Relaxed structures from a DFT study of Zn at the Σ13 (510)[001] symmetric tilt grain boundary in bcc Mo

They can include metastable forms and reference structures, such as a clean host or a free molecule. Learned potentials proposed many of the starting structures, and made any amorphous part.

A slab (125 Mo and 1 Zn atoms), relaxed in r2SCAN with the first 18 atoms held:
126
Lattice="4.7262 8.0329 0 -4.7262 8.0329 0 0 0 38.15" pbc="T T F"
Mo -0.001 0.581 16.855
Mo -1.576 8.614 16.855
Mo 1.574 8.614 16.855
Mo -0.001 3.778 17.191
Mo -1.576 11.811 17.191
Mo 1.574 11.811 17.191
Mo -3.152 6.834 18.464
Mo -0.001 6.834 18.464
Mo 3.15 6.834 18.464
Mo -3.152 9.975 18.459
Mo -0.001 9.975 18.459
Mo 3.15 9.975 18.459
Mo -0.001 3.777 19.731
Mo -1.576 11.81 19.731
Mo 1.574 11.81 19.731
Mo -0.001 0.579 20.065
Mo -1.576 8.612 20.065
Mo 1.574 8.612 20.065
Zn 1.577 4.313 6.382
Mo -1.527 4.228 6.508
Mo -0.052 12.26 6.508
Mo 1.574 7.314 7.102
Mo -1.613 7.438 7.117
Mo 0.035 15.471 7.117
Mo 1.574 10.572 7.526
Mo -0.049 2.492 7.586
Mo -1.529 10.524 7.586
Mo -3.152 5.567 8.09
Mo -0.017 5.595 8.136
Mo 3.165 5.596 8.137
Mo -3.152 8.633 8.737
Mo 0.01 8.634 8.74
Mo 3.138 8.634 8.739
Mo -1.579 3.688 9.406
Mo 1.574 3.692 9.356
Mo 0.001 11.72 9.406
Mo -1.579 6.796 10.049
Mo 0.001 14.829 10.049
Mo 1.574 6.782 10.065
Mo -0.004 1.845 10.632
Mo -1.573 9.877 10.632
Mo 1.574 9.873 10.617
Mo 0.003 4.945 11.224
Mo -1.581 12.978 11.224
Mo 1.574 12.981 11.221
Mo -3.152 8.032 11.881
Mo 0 8.026 11.866
Mo 3.148 8.026 11.866
Mo 1.574 3.092 12.447
Mo -1.577 3.085 12.463
Mo -0.001 11.118 12.463
Mo -1.576 6.178 13.134
Mo 1.574 6.178 13.146
Mo -0.002 14.211 13.134
Mo -0.001 1.224 13.724
Mo -1.577 9.257 13.724
Mo 1.574 9.259 13.721
Mo -0.001 4.347 14.279
Mo -1.577 12.38 14.279
Mo 1.574 12.382 14.281
Mo -3.152 7.411 15.016
Mo -0.002 7.41 15.004
Mo 3.15 7.41 15.004
Mo -3.152 10.497 15.475
Mo -0.001 10.495 15.479
Mo 3.15 10.495 15.479
Mo -1.576 5.632 16.265
Mo 1.574 5.632 16.273
Mo -0.001 13.665 16.264
Mo -1.576 5.631 20.656
Mo 1.574 5.63 20.657
Mo -0.001 13.664 20.656
Mo -3.152 10.499 21.437
Mo -0.001 10.499 21.437
Mo 3.149 10.499 21.437
Mo -3.152 7.411 21.91
Mo -0.001 7.411 21.91
Mo 3.15 7.411 21.91
Mo -0.001 4.349 22.64
Mo -1.577 12.382 22.64
Mo 1.574 12.382 22.64
Mo -0.001 1.227 23.199
Mo -1.577 9.26 23.199
Mo 1.574 9.261 23.199
Mo -1.577 6.185 23.797
Mo 1.574 6.185 23.797
Mo -0.001 14.218 23.797
Mo -1.577 3.098 24.465
Mo 1.574 3.098 24.465
Mo -0.001 11.131 24.465
Mo -3.152 8.03 25.034
Mo -0.001 8.03 25.034
Mo 3.15 8.03 25.034
Mo -0.001 4.949 25.68
Mo -1.577 12.982 25.68
Mo 1.574 12.981 25.68
Mo -0.001 1.856 26.3
Mo -1.577 9.889 26.3
Mo 1.574 9.889 26.3
Mo -1.577 6.799 26.915
Mo 1.574 6.799 26.916
Mo -0.002 14.832 26.915
Mo -1.577 3.702 27.545
Mo 1.574 3.702 27.545
Mo -0.001 11.735 27.545
Mo -3.152 8.652 28.105
Mo -0.002 8.652 28.105
Mo 3.149 8.652 28.105
Mo -3.152 5.547 28.746
Mo -0.002 5.547 28.745
Mo 3.149 5.547 28.746
Mo -0.002 2.457 29.432
Mo -1.577 10.49 29.432
Mo 1.574 10.489 29.432
Mo -1.577 7.434 30.032
Mo 1.574 7.434 30.032
Mo -0.002 15.467 30.032
Mo -1.577 4.39 30.626
Mo 1.574 4.39 30.626
Mo -0.002 12.423 30.626
Mo -3.152 9.248 31.053
Mo -0.002 9.247 31.053
Mo 3.149 9.25 31.053
Mo -3.152 6.085 31.65
Mo -0.002 6.085 31.65
Mo 3.149 6.084 31.65

A slab (126 Mo and 1 Zn atoms), relaxed in r2SCAN with the first 18 atoms held:
127
Lattice="4.7262 8.0329 0 -4.7262 8.0329 0 0 0 38.15" pbc="T T F"
Mo -0.001 0.581 16.855
Mo -1.576 8.614 16.855
Mo 1.574 8.614 16.855
Mo -0.001 3.778 17.191
Mo -1.576 11.811 17.191
Mo 1.574 11.811 17.191
Mo -3.152 6.834 18.464
Mo -0.001 6.834 18.464
Mo 3.15 6.834 18.464
Mo -3.152 9.975 18.459
Mo -0.001 9.975 18.459
Mo 3.15 9.975 18.459
Mo -0.001 3.777 19.731
Mo -1.576 11.81 19.731
Mo 1.574 11.81 19.731
Mo -0.001 0.579 20.065
Mo -1.576 8.612 20.065
Mo 1.574 8.612 20.065
Mo -1.577 4.216 6.505
Mo 1.573 4.217 6.505
Mo -0.002 12.249 6.505
Mo -1.577 7.394 7.108
Mo 1.574 7.391 7.108
Mo -0.003 15.427 7.108
Mo -0.002 2.525 7.527
Mo -1.577 10.558 7.527
Mo 1.574 10.558 7.527
Mo -3.152 5.576 8.118
Mo -0.002 5.576 8.119
Mo 3.149 5.576 8.119
Mo -3.152 8.631 8.733
Mo -0.002 8.631 8.733
Mo 3.149 8.631 8.733
Mo -1.577 3.688 9.407
Mo 1.574 3.688 9.407
Mo -0.002 11.721 9.407
Mo -1.577 6.792 10.054
Mo 1.574 6.792 10.054
Mo -0.002 14.825 10.054
Mo -0.002 1.838 10.616
Mo -1.577 9.871 10.616
Mo 1.574 9.871 10.616
Mo -0.002 4.945 11.226
Mo -1.577 12.978 11.226
Mo 1.574 12.978 11.225
Mo -3.152 8.027 11.87
Mo -0.002 8.027 11.87
Mo 3.149 8.027 11.87
Mo -1.577 3.086 12.464
Mo 1.574 3.086 12.464
Mo -0.002 11.119 12.464
Mo -1.577 6.179 13.14
Mo 1.574 6.179 13.14
Mo -0.001 14.212 13.14
Mo -0.001 1.226 13.719
Mo -1.577 9.259 13.719
Mo 1.574 9.259 13.719
Mo -0.001 4.348 14.279
Mo -1.577 12.381 14.279
Mo 1.574 12.381 14.279
Mo -3.152 7.411 15.007
Mo -0.001 7.411 15.007
Mo 3.15 7.411 15.007
Mo -3.152 10.494 15.478
Mo -0.001 10.495 15.478
Mo 3.149 10.494 15.478
Mo -1.577 5.631 16.269
Mo 1.574 5.631 16.269
Mo -0.001 13.665 16.269
Mo -1.576 5.63 20.656
Mo 1.574 5.63 20.656
Mo -0.001 13.663 20.659
Mo -3.152 10.498 21.436
Mo -0.001 10.498 21.437
Mo 3.149 10.498 21.437
Mo -3.152 7.411 21.91
Mo -0.001 7.41 21.91
Mo 3.149 7.411 21.91
Mo -0.001 4.348 22.641
Mo -1.577 12.381 22.639
Mo 1.575 12.381 22.639
Mo -0.001 1.226 23.199
Mo -1.578 9.259 23.198
Mo 1.575 9.259 23.198
Mo -1.577 6.182 23.794
Mo 1.574 6.182 23.794
Mo -0.002 14.216 23.797
Mo -1.576 3.095 24.464
Mo 1.573 3.095 24.464
Mo -0.002 11.127 24.464
Mo -3.151 8.029 25.037
Mo -0.002 8.027 25.035
Mo 3.148 8.029 25.037
Mo -0.002 4.946 25.681
Mo -1.577 12.979 25.678
Mo 1.574 12.979 25.678
Mo -0.002 1.855 26.304
Mo -1.577 9.887 26.3
Mo 1.573 9.887 26.3
Mo -1.576 6.797 26.912
Mo 1.573 6.797 26.912
Mo -0.002 14.834 26.914
Mo -1.583 3.703 27.547
Mo 1.579 3.703 27.547
Mo -0.002 11.736 27.541
Mo -3.144 8.648 28.114
Mo -0.002 8.647 28.108
Mo 3.141 8.648 28.114
Mo -0.002 5.544 28.744
Mo -3.157 5.551 28.738
Mo 3.153 5.551 28.738
Mo -0.002 2.442 29.42
Mo -1.568 10.486 29.429
Mo 1.565 10.486 29.429
Mo -1.568 7.423 30.034
Mo 1.565 7.423 30.035
Mo -0.002 15.476 30.032
Mo -1.613 4.38 30.619
Mo 1.609 4.38 30.619
Mo -0.002 12.44 30.611
Mo -0.003 9.196 31.062
Mo -3.146 9.279 31.096
Mo 3.142 9.28 31.096
Mo -0.002 5.99 31.669
Mo -3.163 6.147 31.651
Mo 3.159 6.146 31.651
Zn -0.002 3.088 32.292
